Relaxed structures from a DFT study of the Si vacancy at the Si core of the Frank partial of vacancy type in SiC (P63mc)

They can include metastable forms and reference structures, such as a clean host or a free molecule. Learned potentials proposed many of the starting structures, and made any amorphous part.

The defect in the dipole's cell (C360Si359, charge +2, net moment 2 μB), relaxed in r2SCAN:
719
Lattice="15.9459 -19.0004 0.0069 16.0182 19.0004 0.1043 0 0 12.3107" pbc="T T T"
C 15.932 -9.075 0.033
Si 19.47 -8.434 0.049
C 21.25 -8.993 0.052
Si 24.795 -8.036 0.064
C 14.193 -6.491 0.052
C 19.478 -6.545 0.07
Si 15.979 -5.933 0.068
Si 21.233 -5.865 0.072
C 16.029 -4.06 0.102
C 21.25 -3.995 0.09
C 10.708 -3.709 0.071
Si 17.792 -3.441 0.105
Si 12.549 -3.341 0.103
C 17.873 -1.564 0.142
Si 21.341 -0.941 0.124
C 8.99 2.872 0.117
C 19.484 3.426 0.141
Si 21.234 4.012 0.105
Si 16.03 4.062 0.147
C 10.688 5.61 0.115
Si 7.113 5.752 0.066
C 16.008 5.933 0.121
C 21.269 5.857 0.103
Si 12.457 6.382 0.117
Si 17.766 6.577 0.112
C 7.124 7.657 0.065
C 12.466 8.259 0.097
C 17.765 8.467 0.091
Si 10.657 8.688 0.087
Si 15.988 9.084 0.091
C 10.66 10.57 0.068
C 12.69 -1.512 0.184
Si 10.985 -0.872 0.245
Si 16.131 -0.936 0.155
C 16.128 0.931 0.185
C 21.239 0.902 0.221
Si 14.391 1.553 0.203
Si 19.488 1.563 0.175
C 14.293 3.412 0.159
Si 10.737 3.757 0.152
C 11.047 0.916 0.291
Si 9.237 1.046 0.396
Si 6.329 0.249 1.223
C 25.214 0.432 1.235
C 7.997 -3.325 1.402
C 2.626 -2.9 1.448
Si 4.453 -2.309 1.421
C 4.489 -0.355 1.353
Si 0.784 0.327 1.432
C 16.779 -16.752 1.474
C 18.614 -14.198 1.522
C 13.222 -14.047 1.507
Si 15.024 -13.491 1.518
Si 20.401 -13.514 1.548
C 15.034 -11.573 1.545
C 9.719 -11.118 1.522
Si 13.277 -10.832 1.54
C 7.941 -8.392 1.504
Si 11.51 -8.154 1.542
C 6.162 -5.677 1.478
Si 7.968 -5.234 1.462
C 30.889 -0.304 1.547
Si 27.135 0.558 1.516
C 6.346 2.289 1.476
Si 2.658 2.882 1.472
C 20.398 -11.586 1.574
Si 18.603 -10.995 1.563
C 18.596 -9.095 1.581
C 13.26 -8.937 1.558
C 23.922 -8.743 1.602
Si 16.827 -8.458 1.578
Si 22.116 -8.301 1.595
C 16.842 -6.567 1.603
C 22.117 -6.429 1.609
C 11.517 -6.269 1.559
Si 18.608 -5.939 1.612
Si 13.337 -5.837 1.592
Si 23.865 -5.702 1.6
C 18.646 -4.062 1.639
C 13.396 -3.984 1.638
C 23.845 -3.871 1.598
Si 15.181 -3.421 1.647
Si 20.396 -3.409 1.638
Si 9.812 -3.022 1.613
Si 25.488 -2.952 1.592
C 29.104 -2.926 1.574
Si 24.17 -1.033 1.575
C 27.352 2.511 1.575
Si 29.182 3.02 1.586
Si 8.034 3.317 1.629
Si 23.889 3.726 1.591
C 8.026 5.221 1.617
C 23.92 5.6 1.602
Si 25.741 5.977 1.611
Si 9.775 6.104 1.645
Si 20.411 6.513 1.643
C 9.794 7.986 1.628
Si 7.979 8.379 1.606
C 15.12 8.427 1.634
C 20.415 8.39 1.623
Si 23.991 8.717 1.613
Si 13.326 8.948 1.631
Si 18.652 9.081 1.626
C 13.315 10.848 1.61
C 18.639 10.978 1.608
Si 11.507 11.306 1.604
Si 22.199 11.412 1.604
Si 16.855 11.636 1.606
C 11.491 13.225 1.594
C 16.839 13.558 1.587
Si 13.215 14.095 1.586
Si 18.636 14.174 1.579
Si 14.969 16.757 1.561
C 15.277 -1.554 1.692
C 20.493 -1.541 1.675
Si 13.552 -0.916 1.721
Si 18.729 -0.943 1.685
C 18.707 0.93 1.735
Si 16.957 1.566 1.724
C 11.68 3.323 1.703
C 16.897 3.44 1.69
C 22.071 3.357 1.666
Si 13.412 3.996 1.694
Si 18.637 4.065 1.682
C 13.37 5.845 1.661
C 18.639 5.934 1.655
Si 15.123 6.542 1.656
C 9.935 -1.183 1.815
C 13.571 0.926 1.752
Si 11.835 1.512 1.805
Si 21.858 1.596 1.752
C 8.764 -0.102 2.062
C 7.303 -0.571 2.576
Si 7.176 -2.525 2.896
Si 3.556 0.311 2.924
C 14.039 -16.692 3.013
Si 15.871 -16.096 3.019
Si 8.844 -7.856 3.042
C 8.831 -5.955 3.019
Si 5.309 -4.952 3.009
C 5.343 -3.003 2.969
C 1.716 -0.323 2.961
C 3.583 2.24 3.002
Si 5.396 2.916 3.026
C 15.909 -14.173 3.051
Si 17.708 -13.553 3.064
Si 12.368 -13.32 3.051
C 17.713 -11.636 3.094
C 12.369 -11.401 3.074
Si 15.937 -10.97 3.089
Si 21.261 -10.881 3.121
Si 10.628 -10.58 3.063
C 15.932 -9.075 3.109
C 21.25 -8.992 3.129
C 10.595 -8.686 3.072
Si 14.175 -8.371 3.102
Si 19.471 -8.433 3.126
Si 24.794 -8.036 3.141
C 14.194 -6.491 3.128
C 19.48 -6.544 3.148
C 24.794 -6.16 3.139
Si 15.98 -5.933 3.145
Si 10.659 -5.579 3.097
Si 26.512 -5.259 3.136
C 10.707 -3.709 3.148
Si 22.999 -3.317 3.144
C 26.479 -3.308 3.129
Si 28.157 -2.319 3.109
C 23.166 -1.418 3.131
C 28.052 -0.264 3.056
Si 29.96 0.359 3.081
C 24.696 3.138 3.148
Si 26.53 3.246 3.134
C 5.38 4.874 3.079
C 26.575 5.211 3.147
Si 7.113 5.752 3.143
Si 23.079 6.319 3.149
C 7.124 7.657 3.142
C 23.075 8.195 3.149
C 10.659 10.571 3.144
C 21.302 10.845 3.145
C 15.971 10.985 3.148
Si 14.172 11.558 3.145
Si 19.535 11.587 3.143
C 14.145 13.499 3.127
C 19.526 13.507 3.122
Si 15.927 14.191 3.122
C 15.901 16.12 3.102
Si 17.725 16.752 3.089
Si 21.235 -5.864 3.151
C 16.029 -4.06 3.179
C 21.257 -3.994 3.169
Si 17.793 -3.44 3.183
Si 12.548 -3.341 3.181
C 17.874 -1.564 3.219
Si 16.133 -0.938 3.232
Si 21.376 -0.935 3.214
C 8.99 2.872 3.195
C 14.295 3.411 3.236
C 19.499 3.425 3.226
Si 10.737 3.757 3.229
Si 21.25 4.003 3.244
Si 16.032 4.062 3.226
C 10.687 5.61 3.192
C 21.277 5.849 3.183
C 16.009 5.933 3.198
Si 12.457 6.383 3.195
Si 17.767 6.577 3.191
C 12.465 8.259 3.174
C 17.766 8.466 3.168
Si 10.657 8.688 3.164
Si 21.32 8.955 3.158
Si 15.988 9.084 3.168
C 12.689 -1.513 3.262
Si 10.985 -0.872 3.323
C 16.132 0.929 3.262
C 21.388 0.912 3.335
Si 14.394 1.553 3.28
Si 19.547 1.565 3.28
C 11.046 0.916 3.369
Si 9.237 1.047 3.474
Si 6.328 0.249 4.301
C 4.489 -0.355 4.43
Si 7.967 -5.234 4.539
C 7.996 -3.325 4.48
C 2.626 -2.899 4.525
Si 4.453 -2.308 4.498
Si 0.787 0.327 4.509
C 16.781 -16.751 4.552
C 18.615 -14.198 4.599
C 13.23 -14.041 4.585
Si 15.028 -13.487 4.594
Si 20.401 -13.514 4.625
C 15.037 -11.571 4.622
C 9.725 -11.106 4.601
Si 18.604 -10.994 4.64
Si 13.279 -10.829 4.615
C 13.261 -8.936 4.632
C 7.941 -8.391 4.581
Si 11.51 -8.154 4.617
C 11.517 -6.269 4.635
C 6.162 -5.676 4.556
Si 24.235 -1.075 4.632
C 30.894 -0.303 4.624
Si 27.243 0.529 4.602
C 6.346 2.289 4.554
Si 2.659 2.883 4.55
Si 14.972 16.758 4.638
C 20.399 -11.586 4.651
C 18.596 -9.095 4.658
C 23.922 -8.743 4.679
Si 16.827 -8.458 4.655
Si 22.115 -8.303 4.674
C 16.843 -6.567 4.68
C 22.116 -6.433 4.687
Si 18.609 -5.937 4.69
Si 13.337 -5.837 4.669
Si 23.864 -5.709 4.683
C 18.647 -4.061 4.715
C 13.396 -3.985 4.715
C 23.847 -3.885 4.682
Si 15.181 -3.421 4.724
Si 20.398 -3.404 4.715
Si 9.812 -3.022 4.691
Si 25.497 -2.972 4.682
C 29.108 -2.927 4.65
C 20.499 -1.536 4.746
C 25.397 0.352 4.667
C 27.38 2.51 4.663
Si 29.195 3.027 4.665
Si 8.033 3.317 4.707
Si 23.88 3.795 4.694
C 8.026 5.221 4.695
C 23.927 5.647 4.686
C 13.37 5.845 4.738
C 18.64 5.933 4.732
Si 25.75 5.994 4.69
Si 9.775 6.105 4.723
Si 15.123 6.542 4.733
Si 20.413 6.512 4.724
C 9.795 7.986 4.706
Si 7.979 8.379 4.683
C 15.12 8.427 4.711
C 20.416 8.391 4.7
Si 23.991 8.719 4.691
Si 13.326 8.948 4.709
Si 18.652 9.081 4.703
C 13.315 10.848 4.687
C 18.639 10.978 4.685
Si 11.507 11.306 4.68
Si 22.199 11.413 4.682
Si 16.855 11.636 4.683
C 11.491 13.227 4.667
C 16.839 13.559 4.664
Si 13.216 14.095 4.662
Si 18.636 14.174 4.657
C 15.277 -1.555 4.769
Si 13.552 -0.916 4.798
Si 18.737 -0.945 4.759
C 13.571 0.926 4.828
C 18.727 0.925 4.804
Si 16.971 1.566 4.793
C 11.68 3.323 4.78
C 16.899 3.439 4.766
C 22.095 3.355 4.772
Si 13.412 3.996 4.77
Si 18.64 4.062 4.767
C 9.935 -1.183 4.893
Si 11.835 1.512 4.882
Si 22.234 1.517 4.956
C 8.763 -0.103 5.14
C 7.302 -0.571 5.654
C 5.343 -3.002 6.047
Si 7.176 -2.524 5.973
C 1.718 -0.322 6.039
Si 3.557 0.311 6.002
Si 24.516 1.286 5.969
C 14.046 -16.691 6.094
Si 15.874 -16.094 6.099
C 15.911 -14.17 6.129
Si 17.709 -13.552 6.142
Si 12.382 -13.297 6.129
Si 10.634 -10.572 6.142
Si 8.844 -7.854 6.119
C 8.831 -5.954 6.096
Si 5.309 -4.951 6.087
C 3.584 2.24 6.08
Si 5.396 2.916 6.104
C 17.714 -11.635 6.172
C 12.38 -11.385 6.152
Si 15.938 -10.969 6.166
Si 21.261 -10.882 6.199
C 15.932 -9.074 6.187
C 21.25 -8.994 6.207
C 10.597 -8.681 6.15
Si 14.175 -8.37 6.179
Si 19.47 -8.434 6.204
Si 24.796 -8.037 6.22
C 14.193 -6.49 6.205
C 19.479 -6.545 6.225
C 24.799 -6.165 6.219
Si 15.98 -5.933 6.222
Si 21.233 -5.864 6.229
Si 10.659 -5.578 6.174
Si 26.52 -5.262 6.217
C 21.252 -3.995 6.246
C 10.708 -3.709 6.225
Si 22.99 -3.311 6.217
C 26.494 -3.328 6.212
Si 28.168 -2.328 6.191
C 23.155 -1.413 6.192
C 28.099 -0.27 6.154
Si 29.978 0.357 6.171
C 24.707 3.102 6.209
Si 26.555 3.327 6.207
C 5.38 4.874 6.157
C 26.602 5.247 6.223
Si 7.114 5.752 6.221
Si 23.07 6.335 6.23
C 7.125 7.657 6.22
C 23.072 8.206 6.229
C 17.766 8.466 6.245
Si 10.658 8.688 6.242
Si 21.318 8.959 6.236
Si 15.988 9.083 6.246
C 10.661 10.569 6.222
C 21.3 10.848 6.223
C 15.971 10.985 6.226
Si 14.172 11.558 6.222
Si 19.535 11.588 6.221
C 14.144 13.499 6.204
C 19.525 13.509 6.2
Si 15.926 14.191 6.2
C 15.902 16.12 6.18
Si 17.725 16.752 6.167
C 16.03 -4.06 6.256
Si 17.794 -3.44 6.26
Si 12.548 -3.341 6.258
C 17.875 -1.563 6.293
C 12.689 -1.513 6.339
Si 16.135 -0.937 6.307
Si 21.363 -0.913 6.299
C 16.136 0.93 6.332
C 8.99 2.872 6.272
C 14.295 3.411 6.312
C 19.492 3.424 6.305
Si 10.737 3.757 6.306
Si 21.247 3.994 6.304
Si 16.032 4.061 6.302
C 10.687 5.61 6.27
C 16.009 5.932 6.274
C 21.272 5.852 6.263
Si 12.457 6.382 6.272
Si 17.767 6.577 6.268
C 12.466 8.258 6.251
Si 10.985 -0.872 6.4
C 11.046 0.916 6.445
C 21.288 0.919 6.426
Si 14.397 1.553 6.353
Si 19.553 1.556 6.363
Si 9.237 1.047 6.551
Si 6.328 0.249 7.379
C 4.488 -0.355 7.509
C 25.267 0.456 7.549
C 16.783 -16.751 7.631
C 6.162 -5.675 7.633
Si 7.968 -5.233 7.617
C 7.997 -3.324 7.558
C 2.626 -2.899 7.604
Si 4.453 -2.308 7.576
Si 0.79 0.327 7.591
C 6.346 2.289 7.632
Si 2.659 2.883 7.628
C 18.615 -14.198 7.677
C 13.232 -14.038 7.662
Si 15.03 -13.486 7.672
Si 20.401 -13.514 7.703
C 15.039 -11.569 7.7
C 20.399 -11.586 7.729
C 9.728 -11.099 7.678
Si 18.604 -10.995 7.718
Si 13.283 -10.823 7.695
C 18.595 -9.095 7.736
C 13.262 -8.931 7.712
Si 16.826 -8.458 7.733
C 7.942 -8.387 7.659
Si 11.511 -8.151 7.696
C 11.517 -6.267 7.714
Si 13.338 -5.836 7.747
C 29.112 -2.932 7.732
Si 24.227 -1.101 7.706
C 30.904 -0.304 7.709
Si 27.199 0.53 7.658
C 27.369 2.52 7.733
Si 29.191 3.028 7.741
C 11.494 13.22 7.748
C 16.838 13.559 7.742
Si 13.217 14.092 7.742
Si 18.635 14.175 7.735
Si 14.974 16.757 7.719
C 23.922 -8.744 7.757
Si 22.115 -8.304 7.751
C 16.841 -6.568 7.758
C 22.115 -6.435 7.764
Si 18.607 -5.938 7.767
Si 23.863 -5.708 7.757
C 18.644 -4.063 7.792
C 13.396 -3.984 7.792
C 23.842 -3.887 7.755
Si 15.181 -3.421 7.8
Si 20.393 -3.405 7.791
Si 9.813 -3.022 7.768
Si 25.496 -2.972 7.753
C 15.277 -1.554 7.844
C 20.487 -1.543 7.826
Si 18.73 -0.938 7.836
Si 8.034 3.317 7.785
C 16.893 3.44 7.844
C 22.091 3.361 7.841
Si 23.878 3.809 7.752
Si 13.411 3.995 7.847
Si 18.636 4.061 7.838
C 8.027 5.221 7.773
C 23.929 5.651 7.756
C 13.37 5.844 7.815
C 18.637 5.935 7.81
Si 25.753 6.005 7.764
Si 9.776 6.104 7.801
Si 15.123 6.542 7.81
Si 20.41 6.514 7.797
C 9.795 7.986 7.783
Si 7.979 8.379 7.761
C 15.121 8.426 7.789
C 20.414 8.394 7.778
Si 23.992 8.724 7.769
Si 13.327 8.948 7.786
Si 18.651 9.082 7.78
C 13.317 10.846 7.765
C 18.638 10.979 7.763
Si 11.508 11.304 7.759
Si 22.199 11.414 7.759
Si 16.854 11.637 7.761
Si 13.552 -0.916 7.874
C 13.572 0.926 7.902
C 18.697 0.928 7.883
Si 16.96 1.565 7.873
C 11.679 3.323 7.857
C 9.936 -1.183 7.97
Si 11.835 1.512 7.957
Si 22.169 1.516 8.013
C 8.764 -0.103 8.217
C 7.303 -0.571 8.731
Si 24.474 1.279 9.003
C 5.343 -3.002 9.125
Si 7.176 -2.524 9.051
C 1.718 -0.323 9.12
Si 3.557 0.311 9.081
C 14.041 -16.691 9.17
Si 15.871 -16.095 9.176
C 15.911 -14.171 9.207
Si 17.708 -13.553 9.22
Si 12.38 -13.298 9.205
C 12.38 -11.385 9.229
Si 15.938 -10.969 9.245
Si 10.635 -10.571 9.219
C 10.597 -8.679 9.229
Si 8.845 -7.854 9.198
C 8.831 -5.953 9.175
Si 5.309 -4.951 9.165
C 28.068 -0.27 9.214
Si 29.964 0.357 9.241
C 3.584 2.24 9.159
Si 5.396 2.916 9.182
C 5.38 4.874 9.235
Si 17.725 16.752 9.246
C 17.714 -11.635 9.25
Si 21.261 -10.882 9.277
C 15.932 -9.074 9.265
C 21.249 -8.994 9.285
Si 14.175 -8.369 9.258
Si 19.469 -8.435 9.282
Si 24.796 -8.037 9.297
C 14.193 -6.49 9.284
C 19.478 -6.546 9.303
C 24.797 -6.165 9.296
Si 15.979 -5.933 9.3
Si 21.232 -5.867 9.305
Si 10.66 -5.578 9.253
Si 26.519 -5.263 9.294
C 16.027 -4.06 9.334
C 21.249 -3.999 9.322
C 10.708 -3.709 9.304
Si 17.791 -3.441 9.336
Si 12.549 -3.341 9.336
Si 22.987 -3.317 9.292
C 26.491 -3.331 9.289
Si 28.16 -2.33 9.265
C 23.147 -1.419 9.27
C 24.694 3.095 9.266
Si 26.544 3.325 9.279
C 26.598 5.246 9.298
C 10.688 5.61 9.348
Si 7.113 5.752 9.299
C 21.271 5.856 9.337
Si 23.071 6.335 9.301
Si 17.765 6.578 9.344
C 7.125 7.657 9.298
C 23.073 8.206 9.306
C 12.466 8.258 9.329
C 17.765 8.467 9.323
Si 10.658 8.688 9.32
Si 21.318 8.959 9.312
Si 15.988 9.084 9.324
C 10.661 10.569 9.3
C 21.3 10.848 9.301
C 15.971 10.985 9.304
Si 14.172 11.557 9.301
Si 19.534 11.588 9.298
C 14.145 13.498 9.284
C 19.526 13.509 9.278
Si 15.926 14.19 9.279
C 15.902 16.12 9.26
C 17.868 -1.565 9.369
C 12.691 -1.512 9.417
Si 16.13 -0.936 9.384
Si 21.353 -0.917 9.368
C 16.123 0.93 9.411
Si 14.389 1.553 9.432
Si 19.532 1.556 9.429
C 8.99 2.872 9.35
C 14.291 3.412 9.391
C 19.487 3.425 9.379
Si 10.737 3.757 9.384
Si 21.241 3.999 9.366
Si 16.028 4.062 9.378
C 16.007 5.933 9.353
Si 12.458 6.382 9.35
Si 10.986 -0.872 9.477
C 11.048 0.917 9.523
C 21.262 0.915 9.504
Si 9.238 1.047 9.628
Si 6.329 0.249 10.457
C 7.997 -3.325 10.635
C 4.489 -0.355 10.587
C 25.264 0.448 10.556
C 16.779 -16.751 10.709
C 13.228 -14.04 10.739
C 7.941 -8.39 10.738
C 6.162 -5.676 10.711
Si 7.968 -5.233 10.695
C 2.627 -2.9 10.682
Si 4.453 -2.308 10.654
Si 0.783 0.327 10.668
Si 27.186 0.527 10.724
C 6.347 2.289 10.71
Si 2.658 2.882 10.706
C 18.614 -14.198 10.755
Si 15.027 -13.488 10.75
Si 20.401 -13.514 10.781
C 15.037 -11.571 10.778
C 20.398 -11.586 10.807
C 9.727 -11.102 10.754
Si 18.603 -10.995 10.796
Si 13.281 -10.826 10.773
C 18.595 -9.095 10.815
C 13.262 -8.933 10.791
C 23.922 -8.743 10.835
Si 16.826 -8.459 10.811
Si 22.115 -8.304 10.829
Si 11.511 -8.153 10.776
C 16.841 -6.568 10.836
C 22.114 -6.434 10.842
C 11.517 -6.268 10.793
Si 18.606 -5.94 10.844
Si 13.337 -5.836 10.826
Si 23.861 -5.708 10.834
C 23.839 -3.886 10.833
Si 9.813 -3.021 10.846
Si 25.492 -2.972 10.827
C 29.105 -2.927 10.811
Si 24.221 -1.104 10.776
C 30.886 -0.305 10.786
C 27.361 2.516 10.807
Si 29.185 3.025 10.817
Si 23.873 3.806 10.813
C 23.928 5.646 10.83
Si 25.752 6.001 10.84
Si 7.979 8.379 10.839
Si 23.992 8.72 10.847
C 13.316 10.847 10.843
C 18.638 10.979 10.841
Si 11.507 11.305 10.838
Si 22.199 11.413 10.837
Si 16.855 11.637 10.839
C 11.491 13.224 10.829
C 16.839 13.558 10.82
Si 13.215 14.094 10.821
Si 18.636 14.174 10.813
Si 14.968 16.757 10.797
C 18.641 -4.064 10.87
C 13.396 -3.984 10.871
Si 15.181 -3.421 10.879
Si 20.39 -3.411 10.866
C 15.277 -1.554 10.925
C 20.477 -1.548 10.897
Si 18.721 -0.944 10.91
Si 16.944 1.566 10.948
Si 8.034 3.317 10.863
C 11.679 3.323 10.936
C 16.89 3.441 10.921
C 22.085 3.366 10.906
Si 13.411 3.996 10.926
Si 18.63 4.065 10.907
C 8.027 5.221 10.85
C 13.37 5.845 10.894
C 18.636 5.936 10.886
Si 9.776 6.104 10.878
Si 15.123 6.542 10.888
Si 20.408 6.517 10.87
C 9.795 7.986 10.861
C 15.12 8.427 10.867
C 20.414 8.394 10.856
Si 13.326 8.948 10.864
Si 18.651 9.082 10.858
C 9.936 -1.182 11.048
Si 13.552 -0.916 10.954
C 13.571 0.927 10.984
C 18.679 0.924 10.952
Si 11.835 1.512 11.037
Si 22.172 1.521 11.048
C 8.765 -0.102 11.295
C 7.303 -0.571 11.809
Si 24.485 1.269 12.009
Si 7.177 -2.524 12.129
C 14.034 -16.693 12.248
Si 5.31 -4.952 12.243
C 5.344 -3.003 12.202
C 1.716 -0.323 12.195
Si 3.556 0.311 12.158
C 3.583 2.24 12.236
Si 15.868 -16.097 12.253
C 15.907 -14.173 12.285
Si 17.707 -13.554 12.298
Si 12.375 -13.304 12.282
C 17.713 -11.636 12.328
C 12.376 -11.391 12.306
Si 15.937 -10.971 12.323
Si 10.631 -10.579 12.299
C 10.596 -8.685 12.308
Si 14.174 -8.371 12.337
Si 8.844 -7.856 12.276
C 8.831 -5.955 12.252
Si 10.659 -5.578 12.331
Si 28.151 -2.322 12.344
C 23.136 -1.409 12.35
C 28.028 -0.266 12.3
Si 29.95 0.359 12.324
Si 5.396 2.916 12.259
C 24.688 3.075 12.328
C 5.38 4.873 12.312
C 15.901 16.12 12.336
Si 17.724 16.751 12.323
Si 21.261 -10.882 12.355
C 24.796 -6.163 12.373
Si 26.514 -5.261 12.373
Si 22.986 -3.309 12.369
C 26.48 -3.32 12.369
Si 26.54 3.316 12.354
C 26.592 5.235 12.375
Si 23.074 6.319 12.381
C 23.074 8.195 12.386
Si 21.319 8.955 12.391
C 21.301 10.845 12.379
C 15.971 10.985 12.382
Si 14.171 11.558 12.378
Si 19.535 11.587 12.376
C 14.144 13.499 12.361
C 19.526 13.507 12.355
Si 15.926 14.19 12.356
